Relaxed surfaces of CaCu6O8 (Fm-3m)

Miller indices refer to the conventional cell with roughly a = 9.3 Å. A slab's termination, or an adsorbate's site, needn't be the most stable one. Unless it was free, the lattice is the bulk crystal's, which may come from another functional.

A (111) slab with CO2H added as an adsorbate (CCa2Cu12HO18), relaxed in RPBE with the first 15 atoms held:
34
Lattice="6.633 0 0 3.3154 5.7449 0 0 0 24.2766" pbc="T T F"
O 3.316 1.915 6.058
O 6.632 3.83 6.483
Cu 3.316 0.053 6.576
Cu 1.703 2.846 6.576
Cu 4.928 2.846 6.576
O 3.315 0.315 8.528
O 1.93 2.714 8.528
O 4.7 2.714 8.528
Cu 1.657 0.957 9.313
Cu 4.973 0.957 9.313
Cu 3.314 3.829 9.313
Ca 6.631 3.829 9.313
O 6.632 1.601 10.101
O 4.701 4.943 10.101
O 8.56 4.943 10.101
O 6.619 3.826 11.672
Cu 6.621 1.901 12.021
Cu 4.954 4.788 12.024
Cu 8.302 4.793 12
O 9.943 5.744 12.43
O 6.627 2.208 13.933
O 5.208 4.639 13.94
O 8.014 4.619 13.893
Cu 4.92 2.841 14.593
Cu 8.285 2.902 14.618
Cu 6.643 5.735 14.609
Ca 9.882 5.69 14.954
O 4.634 1.136 15.264
O 3.306 3.423 15.372
O 1.887 1.152 15.533
H 3.063 2.582 16.797
C 1.853 1.138 16.924
O 1.118 0.323 17.468
O 2.605 2.036 17.527

A (111) slab with CO2H added as an adsorbate (CCa2Cu12HO18), relaxed in RPBE with the first 15 atoms held:
34
Lattice="6.633 0 0 3.3154 5.7449 0 0 0 24.2766" pbc="T T F"
O 1.975 1.141 6.535
O 4.656 1.141 6.535
O 3.315 3.462 6.535
Ca -0.001 0 6.973
Cu 3.316 0.049 7.191
Cu 1.699 2.848 7.191
Cu 4.931 2.848 7.191
O 6.632 2.227 7.839
O 5.244 4.631 7.839
O 8.019 4.631 7.839
O -0.001 0 9.411
Cu 6.632 1.915 9.756
Cu 4.973 4.787 9.756
Cu 8.29 4.787 9.756
O 6.632 3.83 10.101
O 6.612 1.605 11.664
O 4.717 4.935 11.663
O 8.548 4.959 11.665
Cu 1.658 0.953 12.41
Cu 3.319 3.831 12.41
Cu 4.966 0.962 12.486
Ca 6.627 3.832 12.502
O 1.952 2.702 13.124
O 3.302 0.317 13.287
O 4.691 2.726 13.287
O 6.684 3.8 14.945
Cu 1.701 2.847 15.055
Cu 3.184 0.037 15.195
Cu 4.877 2.965 15.195
O 3.253 1.951 15.575
O 4.906 3.488 17.103
O 6.053 5.495 17.102
C 5.472 4.496 17.626
H 5.437 4.517 18.737

A (111) slab with CO2H added as an adsorbate (CCa2Cu12HO18), relaxed in RPBE with the first 15 atoms held:
34
Lattice="6.633 0 0 3.3154 5.7449 0 0 0 24.2766" pbc="T T F"
O 1.975 1.141 6.535
O 4.656 1.141 6.535
O 3.315 3.462 6.535
Ca -0.001 0 6.973
Cu 3.316 0.049 7.191
Cu 1.699 2.848 7.191
Cu 4.931 2.848 7.191
O 6.632 2.227 7.839
O 5.244 4.631 7.839
O 8.019 4.631 7.839
O -0.001 0 9.411
Cu 6.632 1.915 9.756
Cu 4.973 4.787 9.756
Cu 8.29 4.787 9.756
O 6.632 3.83 10.101
O 6.63 1.609 11.663
O 4.717 4.935 11.659
O 8.553 4.941 11.663
Cu 1.664 0.944 12.417
Cu 4.965 0.962 12.441
Cu 3.33 3.83 12.417
Ca 6.626 3.832 12.519
O 1.962 2.696 13.146
O 3.311 0.316 13.255
O 4.697 2.717 13.255
O 6.701 3.789 15.013
Cu 1.712 2.839 15.056
Cu 3.523 0.056 15.178
Cu 5.027 2.662 15.178
O 3.251 1.95 15.572
O 5.728 1.855 16.881
O 7.89 5.599 16.882
C 5.361 0.734 17.355
H 5.815 0.472 18.334

A (111) slab with H2O added as an adsorbate (Ca2Cu12H2O17, net moment 3.7 μB), relaxed in r2SCAN with the first 15 atoms held:
33
Lattice="6.4419 0 0 3.2209 5.6183 0 0 0 24.096" pbc="T T F"
O 3.221 1.884 6.077
O 6.442 3.766 6.488
Cu 3.221 0.067 6.593
Cu 1.655 2.798 6.6
Cu 4.787 2.798 6.6
O 3.221 0.331 8.472
O 1.879 2.661 8.48
O 4.562 2.661 8.48
Cu 1.61 0.951 9.247
Cu 4.831 0.951 9.247
Cu 3.221 3.76 9.247
Ca 6.442 3.76 9.247
O 6.442 1.581 10.029
O 4.577 4.869 10.034
O 8.307 4.869 10.034
O 6.442 3.755 11.546
Cu 6.442 1.879 11.908
Cu 4.827 4.706 11.914
Cu 8.057 4.706 11.915
O 6.442 0.022 12.312
O 6.443 2.206 13.783
O 5.101 4.538 13.795
O 7.781 4.535 13.795
Cu 3.22 0.061 14.404
Cu 1.644 2.802 14.408
Cu 4.797 2.804 14.4
Ca 6.44 0.026 14.738
O 1.934 1.145 15.044
O 4.509 1.145 15.031
O 3.221 3.375 15.062
H 3.433 4.067 16.821
O 3.42 4.983 17.155
H 4.246 5.117 17.627

A (111) slab with H2O added as an adsorbate (Ca2Cu12H2O17, net moment 3.8 μB), relaxed in r2SCAN with the first 15 atoms held:
33
Lattice="6.4419 0 0 3.2209 5.6183 0 0 0 24.096" pbc="T T F"
O 3.221 3.386 6.537
O 1.924 1.126 6.559
O 4.517 1.126 6.559
Ca 6.442 0.003 6.962
Cu 3.221 0.047 7.19
Cu 1.649 2.793 7.185
Cu 4.793 2.793 7.185
O 6.442 2.196 7.819
O 5.103 4.523 7.816
O 7.78 4.523 7.816
O 6.442 0.017 9.362
Cu 6.442 1.88 9.698
Cu 4.831 4.689 9.698
Cu 8.052 4.689 9.698
O 6.442 3.743 10.034
O 6.442 1.569 11.584
O 4.563 4.845 11.582
O 8.323 4.845 11.582
Cu 1.609 0.936 12.34
Cu 4.834 0.937 12.344
Cu 3.223 3.76 12.312
Ca 6.444 3.757 12.372
O 1.904 2.657 13.069
O 4.543 2.659 13.075
O 3.22 0.315 13.162
Cu 1.657 2.861 14.941
Cu 4.791 2.858 14.948
Cu 3.176 0.094 15.027
O 6.446 3.745 15.028
O 3.223 2.026 15.538
H 3.143 1.078 16.981
O 2.952 0.117 17.131
H 6.935 5.34 17.564

A (111) slab with H2O added as an adsorbate (Ca2Cu12H2O17, net moment 3.8 μB), relaxed in r2SCAN with the first 15 atoms held:
33
Lattice="6.4419 0 0 3.2209 5.6183 0 0 0 24.096" pbc="T T F"
O 3.221 1.884 6.077
O 6.442 3.766 6.488
Cu 3.221 0.067 6.593
Cu 1.655 2.798 6.6
Cu 4.787 2.798 6.6
O 3.221 0.331 8.472
O 1.879 2.661 8.48
O 4.562 2.661 8.48
Cu 1.61 0.951 9.247
Cu 4.831 0.951 9.247
Cu 3.221 3.76 9.247
Ca 6.442 3.76 9.247
O 6.442 1.581 10.029
O 4.577 4.869 10.034
O 8.307 4.869 10.034
O 6.442 3.754 11.545
Cu 6.443 1.885 11.915
Cu 4.829 4.703 11.913
Cu 8.055 4.702 11.914
O 6.442 0.023 12.306
O 6.444 2.209 13.799
O 5.104 4.532 13.792
O 7.78 4.532 13.791
Cu 3.219 0.044 14.435
Cu 1.647 2.807 14.444
Cu 4.801 2.809 14.437
Ca 6.439 0.01 14.67
O 1.924 1.138 15.079
O 4.516 1.147 15.086
O 3.227 3.397 15.089
H 3.842 0.341 16.728
O 6.919 5.038 17.007
H 6.153 5.07 17.586

A (111) slab with NH3 added as an adsorbate (Ca2Cu12H3NO16, net moment 3.8 μB), relaxed in r2SCAN with the first 15 atoms held:
34
Lattice="6.4419 0 0 3.2209 5.6183 0 0 0 24.096" pbc="T T F"
O 3.221 3.386 6.537
O 1.924 1.126 6.559
O 4.517 1.126 6.559
Ca 6.442 0.003 6.962
Cu 3.221 0.047 7.19
Cu 1.649 2.793 7.185
Cu 4.793 2.793 7.185
O 6.442 2.196 7.819
O 5.103 4.523 7.816
O 7.78 4.523 7.816
O 6.442 0.017 9.362
Cu 6.442 1.88 9.698
Cu 4.831 4.689 9.698
Cu 8.052 4.689 9.698
O 6.442 3.743 10.034
O 6.444 1.568 11.584
O 4.563 4.846 11.581
O 8.321 4.844 11.58
Cu 1.613 0.936 12.342
Cu 4.833 0.933 12.344
Cu 3.22 3.759 12.302
Ca 6.442 3.759 12.377
O 1.905 2.66 13.063
O 4.536 2.658 13.054
O 3.222 0.312 13.184
Cu 4.76 2.819 14.93
Cu 1.641 2.854 14.937
Cu 3.056 0.117 15.046
O 6.415 3.702 15.026
O 3.198 2.042 15.543
N 5.686 5.498 16.98
H 4.69 5.335 17.063
H 6.17 4.702 17.375
H 2.705 0.743 17.453

A (111) slab with NH3 added as an adsorbate (Ca2Cu12H3NO16, net moment 3.7 μB), relaxed in r2SCAN with the first 15 atoms held:
34
Lattice="6.4419 0 0 3.2209 5.6183 0 0 0 24.096" pbc="T T F"
O 3.221 1.884 6.077
O 6.442 3.766 6.488
Cu 3.221 0.067 6.593
Cu 1.655 2.798 6.6
Cu 4.787 2.798 6.6
O 3.221 0.331 8.472
O 1.879 2.661 8.48
O 4.562 2.661 8.48
Cu 1.61 0.951 9.247
Cu 4.831 0.951 9.247
Cu 3.221 3.76 9.247
Ca 6.442 3.76 9.247
O 6.442 1.581 10.029
O 4.577 4.869 10.034
O 8.307 4.869 10.034
O 6.442 3.755 11.546
Cu 6.442 1.881 11.911
Cu 4.827 4.705 11.913
Cu 8.057 4.706 11.914
O 6.443 0.023 12.307
O 6.441 2.207 13.789
O 5.103 4.535 13.793
O 7.782 4.537 13.795
Cu 3.221 0.061 14.407
Cu 1.649 2.805 14.411
Cu 4.792 2.805 14.414
Ca 6.45 0.018 14.724
O 1.937 1.146 15.052
O 4.504 1.145 15.055
O 3.22 3.383 15.078
N 9.303 5.481 17.279
H 5.175 0.31 17.351
H 2.745 4.486 17.429
H 0.235 0.227 18.011
